Relaxed structures from a DFT study of Sn on Si's site at the quadruple Shockley stacking fault (4,4) on (0001) in SiC (P63mc); 4H polytype

They can include metastable forms, forms that only their symmetry keeps from distorting, and reference structures, such as a clean host or a free molecule. Many lattices were held, and may come from another functional. Learned potentials proposed many of the starting structures, and made any amorphous part.

A periodic cell with the fault and a point defect at one site (144 C, 143 Si and 1 Sn atoms), relaxed in r2SCAN:
288
Lattice="9.2277 -5.3276 0 0 10.6552 0 0 0 30.1986" pbc="T T T"
Si 4.614 -2.664 0.008
Si 7.69 -2.664 0.008
Si 0 0 0.008
Si 3.076 0 0.008
Si 6.152 0 0.008
Si 1.538 2.664 0.008
Si 4.614 2.664 0.008
Si 7.69 2.664 0.008
Si 0 5.328 0.008
Si 3.076 5.328 0.008
Si 6.152 5.328 0.008
Si 1.538 7.991 0.008
C 4.614 -2.664 1.899
C 7.69 -2.664 1.899
C 0 -0.001 1.899
C 3.076 0 1.899
C 6.152 -0.001 1.899
C 1.538 2.663 1.899
C 4.614 2.663 1.899
C 7.69 2.663 1.899
C 0 5.327 1.899
C 3.076 5.327 1.899
C 6.152 5.327 1.899
C 1.538 7.991 1.899
Si 6.152 -3.552 2.523
Si 1.538 -0.888 2.522
Si 4.614 -0.888 2.522
Si 7.69 -0.888 2.523
Si 0 1.775 2.522
Si 3.076 1.775 2.523
Si 6.152 1.775 2.522
Si 1.538 4.439 2.522
Si 4.614 4.439 2.522
Si 7.69 4.439 2.523
Si 0 7.103 2.523
Si 3.076 7.103 2.523
C 6.152 -3.553 4.407
C 1.538 -0.889 4.407
C 4.614 -0.889 4.407
C 7.69 -0.889 4.407
C 0 1.775 4.407
C 3.076 1.775 4.407
C 6.152 1.775 4.407
C 1.538 4.439 4.407
C 4.614 4.439 4.407
C 7.69 4.439 4.407
C 0 7.103 4.407
C 3.076 7.103 4.407
Si 7.69 -4.441 5.038
Si 3.076 -1.776 5.037
Si 6.152 -1.777 5.038
Si 1.538 0.887 5.038
Si 4.614 0.887 5.038
Si 7.69 0.887 5.038
Si 0.001 3.551 5.037
Si 3.076 3.551 5.038
Si 6.151 3.551 5.037
Si 1.538 6.215 5.038
Si 4.614 6.215 5.038
Si 0 8.878 5.038
C 3.076 -1.775 6.926
C 6.153 -1.777 6.929
C 1.538 0.887 6.928
C 4.614 0.887 6.928
C 7.69 0.887 6.929
C 0.002 3.55 6.926
C 6.151 3.55 6.926
C 3.076 3.551 6.928
C 1.538 6.215 6.929
C 4.614 6.215 6.929
C 7.69 6.214 6.929
C 0 8.878 6.929
Si 7.693 -0.891 7.55
Si 7.687 4.437 7.55
Si 3.076 7.106 7.55
Si 6.152 -3.553 7.554
Si 1.539 -0.889 7.552
Si 4.614 -0.889 7.552
Si 0.001 1.775 7.552
Si 3.076 1.775 7.553
Si 6.152 1.775 7.552
Si 1.538 4.438 7.552
Si 4.614 4.438 7.552
Si 0 7.103 7.554
C 6.152 -3.553 9.441
C 1.537 -0.888 9.437
C 4.615 -0.887 9.437
C 7.697 -0.893 9.433
C 0.001 1.774 9.437
C 3.076 1.775 9.439
C 6.152 1.774 9.437
C 1.54 4.439 9.437
C 4.613 4.439 9.437
C 7.683 4.435 9.433
C 0 7.103 9.441
C 3.076 7.111 9.433
Si 4.615 -2.661 10.066
Si 7.693 -2.667 10.066
Si 3.076 0 10.065
Si 6.162 -0.006 10.054
Si 1.539 2.663 10.065
Si 4.614 2.663 10.065
Si 7.688 2.661 10.066
Si 0.003 5.325 10.066
Si 3.076 5.338 10.054
Si 6.149 5.325 10.066
Si 9.218 5.321 10.054
Si 1.538 7.994 10.066
C 6.173 -0.013 11.929
C 9.207 5.315 11.929
C 3.076 5.352 11.929
C 4.616 -2.658 11.955
C 7.695 -2.669 11.955
C 3.076 0.002 11.956
C 1.54 2.662 11.956
C 4.612 2.662 11.956
C 7.685 2.658 11.955
C 0.007 5.325 11.955
C 6.146 5.325 11.955
C 1.537 7.998 11.955
Si 3.076 -1.772 12.585
Si 6.161 -1.781 12.58
Si 1.508 0.87 12.551
Si 4.645 0.87 12.551
Si 7.698 0.882 12.58
Si 0.004 3.549 12.585
Si 6.149 3.549 12.585
Si 9.219 3.547 12.58
Si 3.076 3.586 12.551
Si 1.539 6.225 12.58
Si 4.614 6.225 12.58
Si 7.682 6.21 12.58
C 1.375 0.794 14.404
C 4.777 0.794 14.404
C 3.076 3.74 14.404
C 3.076 -1.765 14.476
C 6.177 -1.797 14.47
C 7.721 0.877 14.47
C 0.01 3.546 14.476
C 6.143 3.546 14.476
C 9.203 3.531 14.47
C 1.533 6.248 14.47
C 4.62 6.248 14.47
C 7.659 6.204 14.47
Si 6.152 -3.552 15.105
Si 9.184 -3.567 15.1
Si 4.649 -0.919 15.1
Si 7.701 -0.894 15.105
Sn 3.076 1.776 15.11
Si 6.196 1.76 15.1
Si 7.68 4.434 15.105
Si 1.53 4.485 15.1
Si 4.623 4.485 15.1
Si 0 7.103 15.105
Si 3.076 7.115 15.105
Si 1.503 9.737 15.1
C 6.152 -3.552 17.003
C 1.535 -0.885 17.001
C 4.617 -0.885 17.001
C 7.693 -0.889 17.001
C 0.002 1.772 17.001
C 6.151 1.772 17.001
C 1.543 4.441 17.001
C 4.61 4.441 17.001
C 7.688 4.438 17.001
C 0 7.104 17.002
C 3.076 7.107 17.001
C 3.076 1.776 17.205
Si 3.076 -1.772 17.626
Si 6.155 -1.776 17.63
Si 7.692 0.885 17.63
Si 0.003 3.55 17.626
Si 6.149 3.55 17.626
Si 9.225 3.551 17.63
Si 1.54 6.218 17.63
Si 4.613 6.219 17.63
Si 7.688 6.213 17.63
Si 1.522 0.878 17.677
Si 4.631 0.878 17.677
Si 3.076 3.571 17.677
C 3.076 -1.773 19.516
C 6.155 -1.776 19.519
C 7.692 0.886 19.519
C 0.003 3.551 19.516
C 6.15 3.551 19.516
C 9.225 3.552 19.519
C 1.54 6.218 19.519
C 4.613 6.218 19.519
C 7.688 6.214 19.519
C 1.524 0.88 19.552
C 4.629 0.88 19.552
C 3.076 3.569 19.552
Si 4.615 -2.661 20.145
Si 7.692 -2.665 20.145
Si 7.689 2.662 20.145
Si 0.003 5.327 20.145
Si 6.15 5.327 20.145
Si 1.538 7.994 20.145
Si 3.076 -0.002 20.158
Si 6.161 -0.005 20.161
Si 1.536 2.665 20.158
Si 4.616 2.665 20.158
Si 3.076 5.339 20.161
Si 9.219 5.323 20.161
C 4.614 -2.662 22.033
C 7.691 -2.664 22.033
C 3.076 -0.001 22.042
C 6.158 -0.003 22.044
C 1.537 2.665 22.041
C 4.615 2.665 22.041
C 7.689 2.663 22.033
C 0.002 5.327 22.033
C 3.076 5.335 22.044
C 6.151 5.327 22.033
C 9.222 5.324 22.044
C 1.538 7.993 22.033
Si 6.152 -3.551 22.658
Si 9.227 -3.553 22.664
Si 4.616 -0.888 22.664
Si 7.694 -0.89 22.664
Si 3.076 1.776 22.664
Si 6.154 1.775 22.664
Si 1.539 4.442 22.664
Si 4.614 4.442 22.664
Si 7.686 4.438 22.664
Si 0 7.104 22.658
Si 3.076 7.108 22.664
Si 1.536 9.767 22.664
C 6.152 -3.551 24.545
C 1.538 -0.888 24.548
C 4.615 -0.888 24.548
C 7.692 -0.889 24.548
C 0 1.776 24.548
C 3.076 1.776 24.549
C 6.153 1.776 24.548
C 1.538 4.441 24.548
C 4.614 4.441 24.548
C 7.688 4.439 24.548
C 0 7.104 24.545
C 3.076 7.106 24.548
Si 7.689 -4.44 25.177
Si 3.076 -1.775 25.179
Si 6.153 -1.776 25.177
Si 1.538 0.888 25.178
Si 4.615 0.888 25.178
Si 7.691 0.888 25.177
Si 0.001 3.552 25.179
Si 3.076 3.552 25.178
Si 6.151 3.551 25.179
Si 1.538 6.217 25.177
Si 4.614 6.217 25.177
Si -0.001 8.879 25.177
C 7.689 -4.44 27.068
C 3.076 -1.775 27.069
C 6.152 -1.776 27.068
C 1.538 0.888 27.069
C 4.614 0.888 27.069
C 7.69 0.888 27.068
C 0.001 3.552 27.069
C 3.076 3.552 27.069
C 6.151 3.552 27.069
C 1.538 6.216 27.068
C 4.614 6.216 27.068
C 0 8.879 27.068
Si 6.152 -3.552 27.692
Si 1.538 -0.888 27.692
Si 4.614 -0.888 27.692
Si 7.69 -0.888 27.692
Si 0 1.776 27.692
Si 3.076 1.776 27.692
Si 6.152 1.776 27.692
Si 1.538 4.44 27.692
Si 4.614 4.44 27.692
Si 7.69 4.44 27.692
Si 0 7.104 27.692
Si 3.076 7.104 27.692
C 6.152 -3.552 29.576
C 1.538 -0.888 29.576
C 4.614 -0.888 29.576
C 7.69 -0.888 29.576
C 0 1.776 29.576
C 3.076 1.776 29.576
C 6.152 1.776 29.576
C 1.538 4.44 29.576
C 4.614 4.44 29.576
C 7.69 4.44 29.576
C 0 7.103 29.576
C 3.076 7.103 29.576

A periodic cell with the fault and a point defect at one site (144 C, 143 Si and 1 Sn atoms), relaxed in r2SCAN:
288
Lattice="9.2277 -5.3276 0 0 10.6552 0 0 0 30.1986" pbc="T T T"
Si 4.614 -2.664 0.011
Si 7.69 -2.664 0.011
Si 0 0 0.011
Si 3.076 0 0.011
Si 6.152 0 0.011
Si 1.538 2.664 0.011
Si 4.614 2.663 0.011
Si 7.69 2.663 0.011
Si 0 5.327 0.011
Si 3.076 5.327 0.011
Si 6.152 5.327 0.011
Si 1.538 7.991 0.011
C 4.614 -2.664 1.902
C 7.69 -2.664 1.901
C 0 0 1.901
C 3.076 0 1.901
C 6.152 0 1.902
C 1.538 2.664 1.901
C 4.614 2.664 1.902
C 7.69 2.663 1.902
C 0 5.327 1.902
C 3.076 5.327 1.902
C 6.152 5.327 1.902
C 1.538 7.991 1.902
Si 6.152 -3.552 2.525
Si 1.538 -0.888 2.525
Si 4.614 -0.888 2.525
Si 7.69 -0.888 2.525
Si 0 1.776 2.525
Si 3.076 1.776 2.525
Si 6.152 1.776 2.525
Si 1.538 4.439 2.525
Si 4.614 4.439 2.525
Si 7.69 4.439 2.525
Si 0 7.103 2.525
Si 3.076 7.103 2.525
C 6.152 -3.552 4.41
C 1.538 -0.888 4.409
C 4.614 -0.888 4.41
C 7.69 -0.888 4.41
C 0 1.775 4.41
C 3.076 1.775 4.409
C 6.152 1.775 4.41
C 1.538 4.439 4.41
C 4.614 4.439 4.41
C 7.69 4.439 4.41
C 0 7.103 4.41
C 3.076 7.103 4.41
Si 7.69 -4.44 5.04
Si 3.076 -1.776 5.04
Si 6.152 -1.776 5.04
Si 1.538 0.887 5.04
Si 4.614 0.887 5.04
Si 7.69 0.887 5.04
Si 0 3.551 5.04
Si 3.076 3.551 5.04
Si 6.152 3.551 5.04
Si 1.538 6.215 5.04
Si 4.614 6.215 5.04
Si 0 8.879 5.04
C 7.691 -4.441 6.931
C 3.076 -1.777 6.931
C 6.152 -1.777 6.931
C 1.538 0.887 6.931
C 4.614 0.887 6.931
C 7.69 0.887 6.93
C 0.001 3.551 6.931
C 3.076 3.55 6.931
C 6.152 3.551 6.931
C 1.538 6.214 6.931
C 4.614 6.215 6.93
C 0 8.879 6.931
Si 6.152 -3.553 7.554
Si 1.538 -0.889 7.555
Si 4.614 -0.889 7.555
Si 7.69 -0.889 7.554
Si 0.001 1.775 7.555
Si 3.076 1.775 7.555
Si 6.152 1.775 7.554
Si 1.538 4.438 7.555
Si 4.614 4.439 7.554
Si 7.691 4.439 7.555
Si 0 7.103 7.554
Si 3.076 7.103 7.554
C 6.153 -3.554 9.438
C 1.539 -0.889 9.441
C 4.614 -0.889 9.441
C 7.691 -0.889 9.438
C 0.001 1.775 9.441
C 3.076 1.774 9.441
C 6.152 1.774 9.438
C 1.539 4.438 9.441
C 4.614 4.438 9.438
C 7.691 4.439 9.441
C 0.001 7.103 9.438
C 3.077 7.103 9.438
Si 4.616 -2.666 10.064
Si 7.69 -2.665 10.065
Si 0.002 -0.001 10.068
Si 3.076 -0.001 10.068
Si 6.154 -0.002 10.064
Si 1.539 2.661 10.068
Si 4.615 2.663 10.065
Si 7.689 2.662 10.064
Si 0.001 5.328 10.064
Si 3.077 5.328 10.064
Si 6.151 5.325 10.064
Si 1.539 7.99 10.065
C 4.618 -2.667 11.948
C 6.155 -0.004 11.948
C 7.687 2.661 11.948
C 0.001 5.33 11.948
C 3.076 5.33 11.948
C 6.15 5.324 11.948
C 7.691 -2.665 11.951
C 0.001 -0.001 11.957
C 3.077 -0.001 11.957
C 1.539 2.662 11.957
C 4.615 2.662 11.951
C 1.539 7.99 11.951
Si 6.154 -1.778 12.578
Si 1.539 0.886 12.59
Si 4.62 0.884 12.573
Si 7.691 0.886 12.576
Si 6.152 3.55 12.578
Si 9.224 3.546 12.573
Si 0 3.556 12.573
Si 3.078 3.556 12.573
Si 1.539 6.215 12.578
Si 4.615 6.214 12.576
Si 7.685 6.212 12.573
Si 3.082 8.874 12.573
C 6.152 -1.777 14.467
C 9.225 -1.764 14.453
C 1.539 0.887 14.494
C 4.628 0.883 14.453
C 7.691 0.886 14.462
C 9.219 3.541 14.453
C 3.08 3.563 14.453
C 6.153 3.55 14.467
C 1.539 6.214 14.467
C 4.615 6.214 14.462
C 7.678 6.211 14.453
C 3.086 8.869 14.453
Si 9.197 -3.535 15.073
Si 4.614 -0.889 15.095
Si 7.686 -0.884 15.099
Si 3.109 1.793 15.073
Si 6.16 1.775 15.099
Si 9.226 1.767 15.099
Si 1.539 4.437 15.095
Si 4.619 4.444 15.099
Si 7.692 4.439 15.095
Si 3.08 7.095 15.099
Si 6.145 7.103 15.099
Si 1.539 9.729 15.072
C 9.065 -3.459 16.931
C 3.24 1.869 16.931
C 1.539 9.577 16.931
C 4.607 -0.885 16.993
C 7.669 -0.867 16.995
C 9.22 1.744 16.995
C 6.183 1.782 16.995
C 1.539 4.43 16.993
C 7.698 4.443 16.993
C 4.637 4.461 16.995
C 3.085 7.072 16.995
C 6.122 7.11 16.995
Si 6.145 -1.773 17.621
Si 9.198 -1.744 17.618
Sn 1.539 0.887 17.635
Si 4.659 0.896 17.618
Si 7.691 0.887 17.625
Si 9.215 3.507 17.617
Si 3.107 3.584 17.618
Si 6.16 3.554 17.621
Si 1.539 6.206 17.621
Si 4.615 6.214 17.625
Si 7.647 6.224 17.618
Si 3.09 8.835 17.617
C 7.691 -4.441 19.513
C 3.077 -1.776 19.513
C 6.152 -1.776 19.512
C 4.614 0.886 19.513
C 7.69 0.887 19.516
C 0.001 3.55 19.513
C 3.076 3.55 19.513
C 6.153 3.551 19.512
C 1.539 6.214 19.512
C 4.614 6.215 19.516
C 0.001 8.879 19.513
C 1.539 0.887 19.725
Si 4.616 -2.665 20.144
Si 7.69 -2.665 20.142
Si 6.154 -0.002 20.144
Si 4.615 2.663 20.142
Si 7.689 2.662 20.144
Si 0.001 5.328 20.144
Si 3.076 5.328 20.144
Si 6.151 5.325 20.144
Si 1.539 7.99 20.142
Si 3.094 -0.011 20.19
Si 1.539 2.683 20.19
Si 9.211 5.316 20.19
C 4.617 -2.664 22.033
C 7.691 -2.665 22.031
C 6.154 -0.003 22.033
C 4.613 2.663 22.031
C 7.688 2.663 22.033
C 0.002 5.329 22.033
C 3.075 5.329 22.033
C 6.151 5.325 22.033
C 1.538 7.992 22.031
C 3.092 -0.01 22.066
C 1.538 2.681 22.066
C 9.213 5.318 22.066
Si 9.226 -3.551 22.671
Si 4.624 -0.894 22.675
Si 7.692 -0.889 22.659
Si 3.079 1.777 22.671
Si 6.151 1.774 22.659
Si 1.538 4.45 22.675
Si 4.612 4.439 22.659
Si 7.681 4.434 22.675
Si 0 7.105 22.659
Si 3.077 7.105 22.659
Si 6.153 7.101 22.659
Si 1.538 9.764 22.671
C 6.153 -3.553 24.546
C 7.691 -0.889 24.546
C 6.151 1.774 24.546
C 4.613 4.439 24.546
C 0 7.104 24.546
C 3.077 7.104 24.546
C 9.227 -3.551 24.554
C 4.62 -0.892 24.557
C 3.077 1.776 24.554
C 1.538 4.446 24.557
C 7.684 4.436 24.557
C 1.538 9.765 24.554
Si 3.078 -1.777 25.181
Si 6.156 -1.779 25.182
Si 1.538 0.887 25.181
Si 4.616 0.886 25.181
Si 7.69 0.888 25.177
Si 6.148 3.549 25.182
Si 0.001 3.553 25.181
Si 3.076 3.553 25.182
Si 9.226 3.551 25.181
Si 1.538 6.22 25.182
Si 4.614 6.215 25.177
Si 7.689 6.214 25.182
C 3.077 -1.777 27.072
C 6.154 -1.778 27.072
C 1.538 0.887 27.072
C 4.615 0.887 27.072
C 7.69 0.888 27.069
C 6.15 3.55 27.072
C 0 3.552 27.072
C 3.076 3.552 27.072
C 1.538 6.218 27.072
C 4.614 6.215 27.069
C 7.69 6.215 27.072
C 0 8.879 27.072
Si 6.152 -3.553 27.695
Si 1.538 -0.889 27.694
Si 4.615 -0.889 27.694
Si 7.691 -0.888 27.695
Si 0 1.775 27.694
Si 3.076 1.775 27.694
Si 6.152 1.775 27.695
Si 1.538 4.441 27.694
Si 4.614 4.439 27.695
Si 7.689 4.438 27.694
Si 0 7.103 27.695
Si 3.077 7.103 27.695
C 6.152 -3.552 29.579
C 1.538 -0.888 29.579
C 4.614 -0.889 29.579
C 7.69 -0.888 29.579
C 0 1.776 29.579
C 3.076 1.776 29.579
C 6.152 1.775 29.579
C 1.538 4.44 29.579
C 4.614 4.44 29.579
C 7.69 4.439 29.579
C 0 7.103 29.579
C 3.077 7.103 29.579

A periodic cell with the fault and a point defect at one site (144 C, 143 Si and 1 Sn atoms), relaxed in r2SCAN:
288
Lattice="9.2277 -5.3276 0 0 10.6552 0 0 0 30.1986" pbc="T T T"
Si 4.614 -2.664 0.005
Si 7.69 -2.664 0.005
Si 0 0 0.005
Si 3.076 0 0.005
Si 6.152 0 0.005
Si 1.538 2.664 0.005
Si 4.614 2.664 0.005
Si 7.69 2.664 0.005
Si 0.001 5.328 0.005
Si 3.076 5.328 0.005
Si 6.152 5.328 0.005
Si 1.538 7.992 0.005
C 4.615 -2.664 1.895
C 7.69 -2.664 1.896
C 0 0 1.896
C 3.077 0 1.896
C 6.152 -0.001 1.895
C 1.539 2.664 1.896
C 4.614 2.664 1.896
C 7.69 2.664 1.895
C 0.001 5.327 1.896
C 3.076 5.328 1.895
C 6.152 5.327 1.896
C 1.538 7.991 1.896
Si 6.152 -3.553 2.519
Si 1.539 -0.888 2.52
Si 4.615 -0.888 2.52
Si 7.691 -0.888 2.519
Si 0.001 1.776 2.52
Si 3.076 1.776 2.52
Si 6.152 1.775 2.519
Si 1.539 4.44 2.52
Si 4.614 4.44 2.519
Si 7.69 4.439 2.52
Si 0 7.103 2.519
Si 3.077 7.103 2.519
C 1.538 -0.889 4.404
C 4.615 -0.889 4.405
C 7.691 -0.888 4.403
C 0.001 1.775 4.405
C 3.076 1.775 4.405
C 6.152 1.774 4.403
C 1.538 4.44 4.405
C 4.613 4.44 4.403
C 7.689 4.438 4.405
C -0.001 7.103 4.403
C 3.077 7.103 4.403
C 6.152 7.102 4.403
Si 7.69 -4.441 5.035
Si 3.076 -1.776 5.034
Si 6.155 -1.778 5.032
Si 1.538 0.887 5.036
Si 4.614 0.887 5.035
Si 7.69 0.887 5.036
Si 6.149 3.549 5.032
Si 0 3.551 5.035
Si 3.076 3.551 5.035
Si 1.538 6.218 5.032
Si 4.614 6.215 5.036
Si 0 8.879 5.034
C 3.077 -1.776 6.925
C 6.159 -1.781 6.92
C 1.538 0.887 6.928
C 4.614 0.885 6.926
C 7.69 0.887 6.929
C 6.145 3.547 6.921
C 0.002 3.551 6.926
C 3.074 3.551 6.926
C 9.226 3.552 6.925
C 1.538 6.223 6.92
C 4.614 6.215 6.929
C 7.69 6.213 6.925
Si 4.624 -0.895 7.539
Si 7.68 4.433 7.54
Si 1.538 4.45 7.54
Si 1.538 -0.889 7.551
Si 7.693 -0.89 7.552
Si 0 1.775 7.552
Si 3.076 1.775 7.552
Si 6.149 1.773 7.552
Si 4.611 4.438 7.552
Si 0 7.106 7.552
Si 3.077 7.106 7.552
Si 6.155 7.1 7.552
C 1.538 -0.887 9.442
C 4.635 -0.901 9.414
C 7.696 -0.891 9.44
C 0.001 1.774 9.442
C 3.074 1.774 9.442
C 6.147 1.77 9.44
C 9.226 1.782 9.44
C 4.607 4.437 9.44
C 7.668 4.426 9.415
C 1.538 4.463 9.415
C 3.077 7.109 9.44
C 6.156 7.098 9.44
Si 3.107 -0.019 10.037
Si 1.538 2.699 10.037
Si 9.196 5.309 10.037
Si 4.622 -2.669 10.066
Si 7.692 -2.666 10.07
Si 6.16 -0.007 10.066
Si 4.611 2.661 10.07
Si 7.681 2.659 10.066
Si 0.001 5.336 10.066
Si 3.075 5.336 10.066
Si 6.143 5.321 10.066
Si 1.538 7.994 10.07
C 3.239 -0.095 11.891
C 1.538 2.852 11.891
C 9.063 5.232 11.891
C 7.697 -2.669 11.961
C 6.181 -0.011 11.957
C 9.222 0.03 11.957
C 7.665 2.642 11.957
C 4.606 2.659 11.961
C 6.121 5.316 11.957
C 3.081 5.358 11.957
C 1.537 8 11.96
C 4.637 7.97 11.957
Si 6.16 -1.782 12.588
Si 9.215 -1.733 12.582
Sn 1.537 0.887 12.589
Si 4.658 0.876 12.582
Si 7.689 0.887 12.586
Si 6.142 3.546 12.588
Si 9.195 3.518 12.582
Si 3.088 3.595 12.582
Si 1.538 6.225 12.588
Si 4.613 6.215 12.586
Si 7.644 6.203 12.582
Si 3.107 8.846 12.582
C 7.69 -4.441 14.477
C 3.075 -1.775 14.477
C 6.152 -1.777 14.478
C 4.612 0.887 14.477
C 7.689 0.888 14.477
C 0 3.551 14.477
C 3.074 3.55 14.477
C 6.151 3.551 14.478
C 1.537 6.216 14.478
C 4.613 6.215 14.477
C -0.001 8.88 14.477
C 1.537 0.887 14.681
Si 4.614 -0.889 15.113
Si 7.689 -0.887 15.111
Si 6.152 1.775 15.111
Si 9.226 1.775 15.111
Si 1.537 4.44 15.113
Si 4.613 4.44 15.111
Si 7.689 4.439 15.113
Si 3.076 7.102 15.111
Si 6.15 7.103 15.111
Si 9.21 -3.542 15.156
Si 3.092 1.785 15.156
Si 1.537 9.747 15.156
C 9.213 -3.543 17.037
C 4.612 -0.887 17.008
C 7.688 -0.887 17.005
C 3.09 1.784 17.037
C 6.153 1.776 17.005
C 9.227 1.774 17.005
C 1.537 4.437 17.008
C 4.614 4.44 17.005
C 7.691 4.44 17.008
C 3.076 7.102 17.005
C 6.15 7.103 17.005
C 1.537 9.75 17.037
Si 6.151 -1.776 17.631
Si 9.224 -1.77 17.643
Si 1.538 0.888 17.637
Si 4.62 0.888 17.643
Si 7.689 0.888 17.631
Si 9.224 3.546 17.643
Si 3.079 3.557 17.643
Si 6.152 3.552 17.631
Si 1.538 6.215 17.631
Si 4.613 6.215 17.631
Si 7.683 6.215 17.643
Si 3.079 8.873 17.643
C 3.079 -1.778 19.526
C 6.152 -1.776 19.519
C 1.538 0.888 19.523
C 4.617 0.886 19.526
C 7.689 0.888 19.518
C 9.224 3.549 19.526
C -0.001 3.556 19.526
C 3.076 3.556 19.526
C 6.151 3.551 19.519
C 1.538 6.216 19.519
C 4.613 6.215 19.519
C 7.686 6.213 19.526
Si 4.616 -2.665 20.149
Si 7.689 -2.664 20.148
Si 3.076 -0.001 20.149
Si 6.154 -0.001 20.149
Si 1.538 2.665 20.149
Si 4.614 2.664 20.148
Si 7.687 2.662 20.149
Si 0 5.33 20.149
Si 3.075 5.33 20.149
Si 6.149 5.326 20.149
Si 9.227 5.327 20.149
Si 1.538 7.991 20.148
C 4.615 -2.664 22.034
C 7.69 -2.664 22.034
C 0 0 22.034
C 3.076 0 22.034
C 6.153 -0.001 22.034
C 1.538 2.664 22.034
C 4.614 2.664 22.034
C 7.688 2.663 22.034
C 0 5.329 22.034
C 3.076 5.329 22.034
C 6.151 5.327 22.034
C 1.538 7.992 22.034
Si 6.152 -3.552 22.659
Si 1.538 -0.888 22.659
Si 4.614 -0.888 22.659
Si 7.69 -0.888 22.659
Si 0 1.776 22.659
Si 3.076 1.776 22.659
Si 6.151 1.775 22.659
Si 1.538 4.441 22.659
Si 4.613 4.44 22.659
Si 7.689 4.44 22.659
Si 0 7.104 22.659
Si 3.076 7.104 22.659
C 6.152 -3.552 24.544
C 1.538 -0.887 24.544
C 4.614 -0.888 24.544
C 7.69 -0.888 24.544
C 0 1.776 24.544
C 3.076 1.776 24.544
C 6.152 1.776 24.544
C 1.538 4.44 24.544
C 4.614 4.44 24.544
C 7.69 4.44 24.544
C 0 7.104 24.544
C 3.076 7.104 24.544
Si 7.69 -4.44 25.174
Si 3.076 -1.775 25.174
Si 6.152 -1.776 25.174
Si 1.538 0.888 25.174
Si 4.614 0.888 25.174
Si 7.69 0.888 25.174
Si 0 3.552 25.174
Si 3.076 3.552 25.174
Si 6.152 3.552 25.174
Si 1.538 6.216 25.174
Si 4.614 6.216 25.175
Si 0 8.88 25.174
C 7.69 -4.439 27.065
C 3.076 -1.775 27.065
C 6.152 -1.776 27.065
C 1.538 0.888 27.065
C 4.614 0.888 27.065
C 7.69 0.888 27.065
C 0 3.552 27.065
C 3.076 3.552 27.065
C 6.152 3.552 27.065
C 1.538 6.216 27.065
C 4.614 6.216 27.065
C 0 8.88 27.065
Si 6.152 -3.551 27.688
Si 1.538 -0.887 27.688
Si 4.614 -0.887 27.688
Si 7.69 -0.888 27.688
Si 0 1.776 27.689
Si 3.076 1.776 27.689
Si 6.152 1.776 27.689
Si 1.538 4.44 27.688
Si 4.614 4.44 27.688
Si 7.69 4.44 27.688
Si 0 7.104 27.688
Si 3.076 7.104 27.688
C 6.152 -3.552 29.573
C 1.538 -0.888 29.573
C 4.614 -0.888 29.573
C 7.69 -0.888 29.573
C 0.001 1.776 29.573
C 3.076 1.776 29.573
C 6.152 1.776 29.573
C 1.538 4.44 29.573
C 4.614 4.44 29.573
C 7.69 4.44 29.573
C 0.001 7.104 29.573
C 3.076 7.104 29.573
